Relaxed structures from a DFT study of interstitial He at the coherent twin boundary on (111) in ZnTe (F-43m)

They can include metastable forms and reference structures, such as a clean host or a free molecule. Learned potentials proposed many of the starting structures, and made any amorphous part.

A guest at one site (HeTe120Zn120), relaxed in r2SCAN:
241
Lattice="12.9704 -7.4884 0 0 14.9769 0 0 0 35.3345" pbc="T T T"
Te 6.484 -3.744 2.628
Te 10.789 -3.732 2.619
Te 4.333 -0.003 2.621
Te 8.648 0.002 2.627
Te 10.814 3.744 2.628
Te 2.163 3.754 2.622
Te 6.508 3.756 2.619
Te 0.001 7.487 2.629
Te 4.328 7.486 2.629
Te 8.65 7.49 2.628
Te 12.965 7.485 2.622
Te 2.164 11.208 2.62
Zn 12.937 -4.971 3.496
Zn 6.488 -1.248 3.511
Zn 10.808 -1.24 3.514
Zn 4.36 2.517 3.497
Zn 8.657 2.495 3.514
Zn 12.967 2.49 3.516
Zn 2.164 6.242 3.512
Zn 6.491 6.247 3.515
Zn 10.811 6.24 3.51
Zn 4.331 9.978 3.516
Zn 8.641 9.983 3.514
Zn 2.165 13.688 3.498
He 2.164 1.247 4.395
Te 8.648 -4.992 6.16
Te 12.965 -4.987 6.166
Te 6.485 -1.247 6.159
Te 10.809 -1.247 6.16
Te 4.335 2.502 6.165
Te 8.653 2.497 6.16
Te 2.164 6.238 6.161
Te 6.491 6.241 6.16
Te 10.815 6.242 6.159
Te 0.003 9.982 6.161
Te 4.327 9.982 6.161
Te 2.165 13.719 6.167
Zn 8.647 -2.495 7.046
Zn 10.812 1.248 7.049
Zn 6.491 1.251 7.049
Zn 4.33 4.994 7.05
Zn 8.654 4.994 7.047
Zn 2.166 8.733 7.048
Zn 6.489 8.736 7.049
Zn 10.81 -6.238 7.051
Zn 2.165 1.249 7.091
Zn -0.001 4.993 7.051
Zn 0.004 12.477 7.051
Zn 4.325 12.477 7.051
Te 10.81 -6.241 9.708
Te 4.328 -2.498 9.708
Te 8.65 -2.497 9.704
Te 2.165 1.248 9.732
Te 6.49 1.247 9.707
Te 10.811 1.248 9.706
Te 0.002 4.994 9.708
Te 4.327 4.994 9.707
Te 8.65 4.991 9.705
Te 2.165 8.736 9.706
Te 6.489 8.736 9.706
Te 0.002 12.48 9.708
Zn 8.649 -4.992 10.593
Zn 12.966 -4.988 10.598
Zn 6.489 -1.249 10.594
Zn 10.81 -1.248 10.594
Zn 4.334 2.5 10.598
Zn 8.65 2.496 10.593
Zn 2.165 6.241 10.595
Zn 6.489 6.24 10.593
Zn 10.81 6.239 10.595
Zn 0.002 9.983 10.594
Zn 4.327 9.983 10.594
Zn 2.165 13.721 10.598
Te 8.649 -4.992 13.239
Te 2.164 -1.25 13.243
Te 6.488 -1.248 13.239
Te 10.811 -1.248 13.239
Te 0.001 2.497 13.243
Te 4.327 2.497 13.242
Te 8.65 2.497 13.239
Te 2.164 6.241 13.24
Te 6.488 6.241 13.239
Te 10.811 6.24 13.24
Te 0.002 9.984 13.239
Te 4.326 9.984 13.239
Zn 6.487 -3.744 14.121
Zn 10.809 -3.743 14.123
Zn 0.001 0 14.122
Zn 4.326 0 14.121
Zn 8.649 0.001 14.121
Zn 2.164 3.745 14.122
Zn 6.489 3.745 14.123
Zn 10.811 3.744 14.121
Zn 0.002 7.488 14.121
Zn 4.326 7.488 14.121
Zn 8.649 7.489 14.121
Zn 2.164 11.23 14.123
Te 6.485 -3.744 16.768
Te 10.808 -3.743 16.769
Te 0 0 16.769
Te 4.324 0 16.769
Te 8.647 0.001 16.768
Te 2.162 3.745 16.769
Te 6.486 3.745 16.769
Te 10.809 3.745 16.768
Te 0 7.489 16.768
Te 4.324 7.489 16.768
Te 8.647 7.489 16.768
Te 2.162 11.232 16.77
Zn 10.809 -6.24 17.651
Zn 4.324 -2.496 17.651
Zn 8.646 -2.495 17.651
Zn 2.162 1.249 17.651
Zn 6.485 1.249 17.651
Zn 10.809 1.249 17.651
Zn 0 4.993 17.651
Zn 4.324 4.993 17.651
Zn 8.648 4.993 17.651
Zn 2.162 8.736 17.651
Zn 6.485 8.737 17.651
Zn 0 12.481 17.651
Te 10.808 -6.239 20.298
Te 4.323 -2.495 20.298
Te 8.646 -2.495 20.298
Te 2.161 1.249 20.298
Te 6.485 1.25 20.298
Te 10.808 1.25 20.298
Te -0.001 4.994 20.298
Te 4.323 4.994 20.298
Te 8.647 4.994 20.298
Te 2.161 8.738 20.298
Te 6.485 8.738 20.298
Te -0.001 12.482 20.298
Zn 8.646 -4.991 21.18
Zn 2.161 -1.247 21.18
Zn 6.484 -1.246 21.18
Zn 10.808 -1.247 21.18
Zn -0.001 2.498 21.18
Zn 4.323 2.498 21.179
Zn 8.646 2.498 21.18
Zn 2.161 6.242 21.18
Zn 6.484 6.242 21.18
Zn 10.808 6.242 21.18
Zn -0.001 9.986 21.18
Zn 4.323 9.986 21.18
Te 8.645 -4.99 23.826
Te 12.969 -4.991 23.826
Te 2.16 -1.246 23.826
Te 6.483 -1.246 23.826
Te 10.807 -1.246 23.826
Te 4.322 2.498 23.826
Te 8.645 2.498 23.826
Te 12.969 2.498 23.827
Te 2.16 6.242 23.826
Te 6.484 6.242 23.826
Te 10.807 6.242 23.826
Te 4.322 9.986 23.827
Zn 12.969 -7.487 24.714
Zn 6.483 -3.742 24.714
Zn 10.807 -3.742 24.714
Zn 4.322 0.002 24.713
Zn 8.645 0.002 24.713
Zn 12.969 0.002 24.714
Zn 2.16 3.746 24.713
Zn 6.483 3.746 24.714
Zn 10.807 3.746 24.714
Zn 4.322 7.49 24.714
Zn 8.645 7.49 24.713
Zn 2.16 11.235 24.714
Te 6.484 -3.743 27.37
Te 10.808 -3.743 27.371
Te -0.001 0.002 27.37
Te 4.322 0.002 27.37
Te 8.646 0.002 27.37
Te 2.161 3.745 27.37
Te 6.484 3.746 27.37
Te 10.808 3.746 27.37
Te -0.001 7.49 27.37
Te 4.323 7.49 27.37
Te 8.646 7.49 27.37
Te 2.161 11.234 27.371
Zn 8.646 -4.991 28.256
Zn 2.161 -1.246 28.257
Zn 6.484 -1.246 28.256
Zn 10.807 -1.246 28.256
Zn -0.001 2.498 28.257
Zn 4.322 2.498 28.257
Zn 8.646 2.498 28.256
Zn 2.161 6.241 28.256
Zn 6.485 6.242 28.257
Zn 10.808 6.242 28.256
Zn -0.001 9.986 28.257
Zn 4.323 9.986 28.257
Te 8.646 -4.991 30.901
Te 2.161 -1.246 30.902
Te 6.483 -1.246 30.9
Te 10.807 -1.247 30.901
Te 0 2.497 30.902
Te 4.322 2.497 30.902
Te 8.647 2.498 30.901
Te 2.161 6.24 30.901
Te 6.486 6.242 30.902
Te 10.81 6.242 30.901
Te 0 9.985 30.902
Te 4.323 9.985 30.902
Zn 10.808 -6.238 31.783
Zn 4.323 -2.496 31.783
Zn 8.645 -2.494 31.782
Zn 12.969 -2.495 31.783
Zn 2.161 1.25 31.787
Zn 6.485 1.25 31.782
Zn 10.808 1.249 31.784
Zn 4.324 4.993 31.783
Zn 8.649 4.994 31.782
Zn 2.161 8.735 31.783
Zn 6.485 8.737 31.785
Zn 0 12.481 31.783
Te 10.809 -6.239 34.429
Te 4.324 -2.497 34.429
Te 8.643 -2.493 34.429
Te 2.162 1.249 34.434
Te 6.486 1.25 34.429
Te 10.809 1.248 34.432
Te -0.001 4.993 34.43
Te 4.325 4.994 34.429
Te 8.652 4.995 34.429
Te 2.162 8.733 34.43
Te 6.486 8.737 34.432
Te 0.001 12.48 34.43
Zn 6.485 -3.744 35.315
Zn 10.805 -3.742 35.305
Zn -0.001 0 35.313
Zn 4.327 -0.001 35.313
Zn 8.647 0.002 35.314
Zn 2.163 3.749 35.314
Zn 6.49 3.747 35.305
Zn 10.812 3.744 35.315
Zn -0.001 7.488 35.315
Zn 4.326 7.488 35.316
Zn 8.649 7.49 35.315
Zn 2.163 11.23 35.306

A guest at one site (HeTe120Zn120), relaxed in r2SCAN:
241
Lattice="12.9704 -7.4884 0 0 14.9769 0 0 0 35.3345" pbc="T T T"
Te 6.486 -3.744 2.628
Te 10.809 -3.744 2.628
Te 0.001 0.001 2.628
Te 4.324 0.001 2.629
Te 8.648 0.001 2.628
Te 2.162 3.745 2.629
Te 6.486 3.745 2.629
Te 10.809 3.745 2.628
Te 0.001 7.489 2.629
Te 4.324 7.489 2.629
Te 8.647 7.489 2.629
Te 2.163 11.233 2.628
Zn 8.648 -4.992 3.51
Zn 2.162 -1.247 3.51
Zn 6.486 -1.248 3.51
Zn 10.809 -1.248 3.51
Zn 0.001 2.497 3.511
Zn 4.324 2.497 3.512
Zn 8.648 2.497 3.511
Zn 2.163 6.241 3.512
Zn 6.486 6.241 3.512
Zn 10.81 6.241 3.51
Zn 0.001 9.985 3.51
Zn 4.324 9.985 3.511
Te 8.647 -4.991 6.157
Te 2.162 -1.247 6.157
Te 6.486 -1.247 6.157
Te 10.809 -1.248 6.157
Te 0 2.496 6.157
Te 4.324 2.497 6.158
Te 8.648 2.496 6.157
Te 2.163 6.241 6.158
Te 6.486 6.241 6.158
Te 10.81 6.24 6.157
Te 0.001 9.986 6.157
Te 4.324 9.986 6.157
Zn 10.808 -6.24 7.043
Zn 4.324 -2.494 7.043
Zn 8.648 -2.495 7.045
Zn 2.162 1.249 7.044
Zn 6.486 1.249 7.044
Zn 10.811 1.248 7.043
Zn 0 4.993 7.044
Zn 4.324 4.993 7.049
Zn 8.648 4.993 7.044
Zn 2.163 8.738 7.044
Zn 6.486 8.738 7.044
Zn 0.001 12.481 7.045
Te 4.324 -2.491 9.7
Te 8.648 -2.496 9.702
Te 2.161 1.248 9.7
Te 6.487 1.248 9.701
Te 10.813 1.246 9.7
Te 0 4.992 9.7
Te 4.324 4.993 9.705
Te 8.648 4.992 9.7
Te 2.163 8.738 9.7
Te 6.485 8.738 9.7
Te 10.805 8.735 9.7
Te 0.001 12.481 9.702
Zn 8.646 -4.991 10.59
Zn 12.967 -4.994 10.581
Zn 2.161 -1.247 10.59
Zn 6.487 -1.247 10.59
Zn 10.809 -1.249 10.59
Zn 4.324 2.494 10.589
Zn 8.651 2.494 10.581
Zn 2.16 6.242 10.589
Zn 6.488 6.242 10.589
Zn 10.809 6.239 10.59
Zn 0.002 9.986 10.59
Zn 4.324 9.989 10.581
Te 8.645 -4.992 13.236
Te 12.95 -5.004 13.227
Te 10.811 -1.25 13.236
Te 2.161 -1.246 13.236
Te 6.488 -1.246 13.236
Te 4.324 2.487 13.23
Te 8.669 2.484 13.227
Te 2.155 6.245 13.23
Te 6.494 6.245 13.23
Te 10.809 6.238 13.236
Te 0.004 9.985 13.236
Te 4.325 10.01 13.227
Zn 6.491 -3.738 14.122
Zn 10.802 -3.743 14.122
Zn 4.324 -0.001 14.119
Zn 8.651 -0.007 14.122
Zn 2.128 3.724 14.106
Zn 6.521 3.724 14.106
Zn 10.818 3.746 14.122
Zn 0 7.489 14.119
Zn 4.324 7.529 14.106
Zn 8.649 7.489 14.119
Zn 12.968 7.481 14.122
Zn 2.158 11.239 14.122
He 4.324 4.993 15.003
Te 6.487 -3.742 16.769
Te 10.808 -3.745 16.769
Te 4.325 0.003 16.768
Te 8.65 -0.001 16.769
Te 2.155 3.739 16.775
Te 6.495 3.74 16.775
Te 10.812 3.743 16.769
Te 0.003 7.487 16.767
Te 4.325 7.498 16.775
Te 8.646 7.487 16.768
Te 2.163 11.235 16.769
Te -0.001 14.976 16.769
Zn 10.807 8.735 17.65
Zn 4.325 -2.493 17.65
Zn 8.648 -2.496 17.652
Zn 2.16 1.247 17.653
Zn 6.49 1.247 17.653
Zn 10.813 1.246 17.65
Zn -0.001 4.99 17.653
Zn 4.325 4.992 17.695
Zn 8.651 4.99 17.653
Zn 2.163 8.74 17.653
Zn 6.486 8.74 17.653
Zn 0.001 12.481 17.652
Te 10.811 -6.24 20.298
Te 4.325 -2.497 20.298
Te 8.649 -2.496 20.3
Te 2.163 1.246 20.301
Te 6.487 1.246 20.301
Te 10.81 1.248 20.298
Te 0 4.993 20.301
Te 4.325 4.992 20.326
Te 8.65 4.993 20.301
Te 2.162 8.738 20.301
Te 6.488 8.738 20.301
Te 0.002 12.481 20.3
Zn 8.65 -4.992 21.183
Zn 2.164 -1.25 21.183
Zn 6.486 -1.25 21.183
Zn 10.809 -1.247 21.183
Zn 0.002 2.496 21.182
Zn 4.325 2.488 21.188
Zn 8.648 2.496 21.182
Zn 2.156 6.244 21.188
Zn 6.494 6.244 21.188
Zn 10.811 6.242 21.183
Zn 0 9.985 21.183
Zn 4.325 9.984 21.182
Te 8.649 -4.992 23.83
Te 2.163 -1.249 23.83
Te 6.487 -1.249 23.83
Te 10.81 -1.248 23.83
Te 0.001 2.496 23.829
Te 4.325 2.494 23.833
Te 8.649 2.496 23.829
Te 2.161 6.241 23.833
Te 6.488 6.241 23.833
Te 10.811 6.241 23.83
Te 0.001 9.985 23.83
Te 4.325 9.985 23.829
Zn 6.487 -3.745 24.717
Zn 10.81 -3.744 24.717
Zn 0.002 0 24.717
Zn 4.325 -0.002 24.719
Zn 8.648 0 24.717
Zn 2.162 3.744 24.718
Zn 6.487 3.744 24.718
Zn 10.81 3.745 24.717
Zn -0.001 7.489 24.719
Zn 4.325 7.489 24.718
Zn 8.65 7.489 24.719
Zn 2.163 11.232 24.717
Te 6.487 -3.745 27.374
Te 10.81 -3.744 27.374
Te 0.002 0 27.374
Te 4.325 -0.001 27.375
Te 8.648 0 27.374
Te 2.163 3.744 27.374
Te 6.487 3.744 27.374
Te 10.81 3.744 27.374
Te 0.001 7.489 27.375
Te 4.325 7.489 27.374
Te 8.649 7.489 27.375
Te 2.163 11.232 27.374
Zn 8.649 -4.992 28.261
Zn 2.163 -1.248 28.261
Zn 6.487 -1.248 28.261
Zn 10.81 -1.248 28.261
Zn 0.002 2.496 28.26
Zn 4.325 2.496 28.26
Zn 8.649 2.496 28.261
Zn 2.163 6.24 28.26
Zn 6.487 6.24 28.26
Zn 10.811 6.24 28.261
Zn 0.001 9.985 28.261
Zn 4.325 9.985 28.261
Te 8.648 -4.992 30.906
Te 2.163 -1.248 30.906
Te 6.487 -1.248 30.906
Te 10.81 -1.248 30.906
Te 0.001 2.496 30.905
Te 4.325 2.496 30.905
Te 8.648 2.496 30.906
Te 2.163 6.24 30.905
Te 6.486 6.24 30.905
Te 10.81 6.24 30.906
Te 0.001 9.985 30.906
Te 4.325 9.985 30.906
Zn 10.81 -6.24 31.787
Zn 4.325 -2.496 31.787
Zn 8.648 -2.496 31.788
Zn 2.163 1.248 31.787
Zn 6.486 1.248 31.787
Zn 10.81 1.248 31.787
Zn 0.001 4.992 31.787
Zn 4.325 4.992 31.787
Zn 8.648 4.992 31.787
Zn 2.163 8.737 31.787
Zn 6.486 8.737 31.787
Zn 0.001 12.481 31.788
Te 10.809 -6.24 34.434
Te 4.324 -2.496 34.434
Te 8.648 -2.496 34.434
Te 2.163 1.248 34.434
Te 6.486 1.248 34.434
Te 10.81 1.248 34.434
Te 0.001 4.993 34.434
Te 4.324 4.993 34.434
Te 8.648 4.993 34.434
Te 2.163 8.737 34.434
Te 6.486 8.737 34.434
Te 0.001 12.481 34.434
Zn 6.486 -3.744 35.316
Zn 10.81 -3.744 35.316
Zn 0.001 0 35.316
Zn 4.324 0.001 35.317
Zn 8.648 0 35.316
Zn 2.163 3.745 35.317
Zn 6.486 3.745 35.317
Zn 10.81 3.745 35.316
Zn 0.001 7.489 35.317
Zn 4.324 7.489 35.317
Zn 8.648 7.489 35.317
Zn 2.163 11.233 35.316

A guest at one site (HeTe120Zn120), relaxed in r2SCAN:
241
Lattice="12.9704 -7.4884 0 0 14.9769 0 0 0 35.3345" pbc="T T T"
Te 6.486 -3.745 2.628
Te 10.808 -3.743 2.628
Te 0.001 0 2.628
Te 4.324 0 2.628
Te 8.647 0 2.628
Te 2.162 3.745 2.628
Te 6.486 3.745 2.628
Te 10.81 3.745 2.628
Te 0 7.489 2.628
Te 4.324 7.489 2.628
Te 8.649 7.489 2.628
Te 2.162 11.232 2.628
Zn 8.648 -4.992 3.511
Zn 2.163 -1.249 3.508
Zn 6.486 -1.249 3.508
Zn 10.809 -1.248 3.511
Zn 0 2.497 3.508
Zn 4.324 2.497 3.51
Zn 8.649 2.497 3.508
Zn 2.161 6.241 3.508
Zn 6.487 6.241 3.508
Zn 10.81 6.241 3.511
Zn 0.001 9.985 3.511
Zn 4.324 9.985 3.511
Te 8.648 -4.992 6.158
Te 12.969 -4.991 6.154
Te 6.486 -1.25 6.154
Te 10.809 -1.248 6.158
Te 4.324 2.496 6.156
Te 8.65 2.498 6.154
Te 2.16 6.242 6.154
Te 6.488 6.242 6.154
Te 10.81 6.241 6.158
Te 0.001 9.985 6.158
Te 4.324 9.985 6.158
Te 2.162 13.726 6.154
Zn 10.809 -6.24 7.046
Zn 4.324 -2.496 7.045
Zn 8.648 -2.496 7.046
Zn 2.159 1.246 7.035
Zn 6.49 1.246 7.035
Zn 10.81 1.248 7.046
Zn 0.001 4.993 7.045
Zn 4.324 4.997 7.035
Zn 8.648 4.993 7.045
Zn 2.162 8.737 7.046
Zn 6.486 8.737 7.046
Zn 0.001 12.481 7.046
Te 10.809 -6.24 9.703
Te 4.324 -2.496 9.702
Te 8.648 -2.496 9.703
Te 2.155 1.244 9.69
Te 6.493 1.244 9.69
Te 10.81 1.248 9.703
Te 0.001 4.992 9.702
Te 4.324 5.001 9.69
Te 8.647 4.992 9.702
Te 2.162 8.737 9.703
Te 6.486 8.737 9.703
Te 0 12.481 9.703
Zn 4.324 2.496 10.535
Zn 8.647 -4.992 10.59
Zn 2.162 -1.249 10.59
Zn 6.485 -1.249 10.59
Zn 10.809 -1.248 10.59
Zn 0 2.497 10.59
Zn 8.648 2.497 10.59
Zn 2.161 6.241 10.59
Zn 6.486 6.241 10.59
Zn 10.809 6.241 10.59
Zn 0 9.985 10.59
Zn 4.324 9.985 10.59
Te 8.648 -4.992 13.236
Te 2.162 -1.248 13.236
Te 6.486 -1.248 13.236
Te 10.809 -1.248 13.235
Te 0.001 2.496 13.236
Te 4.324 2.496 13.167
Te 8.648 2.496 13.236
Te 2.162 6.241 13.236
Te 6.486 6.241 13.236
Te 10.81 6.241 13.235
Te 0.001 9.985 13.236
Te 4.324 9.984 13.235
Zn 6.485 -3.744 14.118
Zn 10.809 -3.744 14.118
Zn 0.001 0 14.119
Zn 4.324 0.003 14.122
Zn 8.647 0 14.119
Zn 2.165 3.743 14.121
Zn 6.483 3.743 14.122
Zn 10.809 3.745 14.118
Zn 0 7.488 14.118
Zn 4.324 7.489 14.119
Zn 8.648 7.488 14.118
Zn 2.163 11.233 14.118
He 4.324 2.496 15.883
Te 10.796 -3.74 16.767
Te 4.324 -0.065 16.791
Te 0.003 0.002 16.767
Te 8.645 0.001 16.767
Te 12.961 0.01 16.767
Te 10.823 3.749 16.767
Te 2.106 3.777 16.791
Te 6.542 3.777 16.791
Te 4.324 7.486 16.767
Te 8.658 7.498 16.767
Te 2.159 11.219 16.767
Te 6.489 11.219 16.767
Zn 2.167 1.25 17.649
Zn 6.482 1.25 17.649
Zn 4.324 4.988 17.649
Zn 10.817 -6.233 17.653
Zn 8.638 -2.494 17.653
Zn 12.927 -2.471 17.67
Zn 10.802 1.255 17.653
Zn 8.691 5.018 17.67
Zn 2.16 8.727 17.653
Zn 6.489 8.727 17.653
Zn 4.324 12.43 17.67
Zn 0.011 12.483 17.653
Te 10.811 -6.239 20.3
Te 8.645 -2.496 20.3
Te 12.963 -2.491 20.312
Te 2.163 1.248 20.299
Te 6.486 1.248 20.299
Te 10.808 1.25 20.3
Te 4.324 4.992 20.3
Te 8.656 4.997 20.312
Te 2.162 8.734 20.3
Te 6.487 8.734 20.3
Te 0.003 12.481 20.3
Te 4.324 12.471 20.312
Zn 8.648 -4.992 21.182
Zn 2.163 -1.247 21.183
Zn 6.485 -1.247 21.183
Zn 10.802 -1.244 21.189
Zn 0.002 2.496 21.183
Zn 4.324 2.496 21.183
Zn 8.647 2.497 21.183
Zn 2.163 6.239 21.183
Zn 6.486 6.24 21.183
Zn 10.817 6.245 21.189
Zn 0.001 9.985 21.182
Zn 4.324 9.976 21.189
Te 8.648 -4.992 23.828
Te 2.163 -1.248 23.83
Te 6.486 -1.248 23.83
Te 10.807 -1.246 23.834
Te 0.001 2.497 23.83
Te 4.324 2.496 23.83
Te 8.648 2.497 23.83
Te 2.162 6.24 23.83
Te 6.486 6.24 23.83
Te 10.812 6.242 23.834
Te 0.001 9.985 23.829
Te 4.324 9.981 23.834
Zn 6.486 -3.744 24.717
Zn 10.809 -3.744 24.717
Zn 0.003 0.001 24.72
Zn 4.324 0 24.718
Zn 8.645 0.001 24.72
Zn 2.163 3.744 24.717
Zn 6.486 3.744 24.718
Zn 10.81 3.744 24.717
Zn 0.001 7.489 24.717
Zn 4.324 7.486 24.72
Zn 8.648 7.489 24.717
Zn 2.162 11.232 24.717
Te 6.486 -3.744 27.374
Te 10.81 -3.744 27.374
Te 0.002 0.001 27.376
Te 4.324 0 27.374
Te 8.647 0.001 27.376
Te 2.163 3.744 27.374
Te 6.486 3.744 27.374
Te 10.81 3.744 27.374
Te 0.001 7.489 27.374
Te 4.324 7.488 27.376
Te 8.648 7.489 27.374
Te 2.163 11.233 27.374
Zn 8.648 -4.992 28.26
Zn 2.163 -1.248 28.261
Zn 6.486 -1.248 28.261
Zn 10.81 -1.248 28.26
Zn 0.001 2.497 28.261
Zn 4.325 2.496 28.26
Zn 8.648 2.497 28.261
Zn 2.162 6.24 28.261
Zn 6.487 6.24 28.261
Zn 10.81 6.241 28.26
Zn 0.001 9.985 28.26
Zn 4.325 9.985 28.26
Te 8.648 -4.992 30.905
Te 2.163 -1.248 30.905
Te 6.486 -1.248 30.906
Te 10.809 -1.248 30.905
Te 0.001 2.497 30.905
Te 4.324 2.496 30.905
Te 8.648 2.497 30.906
Te 2.162 6.24 30.906
Te 6.486 6.24 30.906
Te 10.81 6.241 30.905
Te 0.001 9.985 30.905
Te 4.324 9.985 30.905
Zn 10.81 -6.24 31.787
Zn 4.324 -2.496 31.787
Zn 8.648 -2.496 31.787
Zn 2.163 1.248 31.787
Zn 6.486 1.248 31.787
Zn 10.809 1.248 31.787
Zn 0.001 4.993 31.787
Zn 4.324 4.993 31.787
Zn 8.648 4.993 31.787
Zn 2.163 8.737 31.787
Zn 6.486 8.737 31.787
Zn 0.001 12.481 31.787
Te 10.81 -6.24 34.433
Te 4.324 -2.496 34.434
Te 8.647 -2.496 34.433
Te 2.162 1.248 34.434
Te 6.486 1.248 34.434
Te 10.809 1.249 34.433
Te 0 4.993 34.434
Te 4.324 4.993 34.434
Te 8.648 4.993 34.434
Te 2.162 8.736 34.433
Te 6.486 8.736 34.433
Te 0.001 12.481 34.433
Zn 6.486 -3.745 35.315
Zn 10.809 -3.744 35.315
Zn 0.001 0 35.316
Zn 4.324 0 35.316
Zn 8.648 0 35.316
Zn 2.163 3.745 35.315
Zn 6.486 3.745 35.316
Zn 10.81 3.745 35.315
Zn 0 7.489 35.315
Zn 4.324 7.489 35.316
Zn 8.648 7.489 35.315
Zn 2.163 11.232 35.315
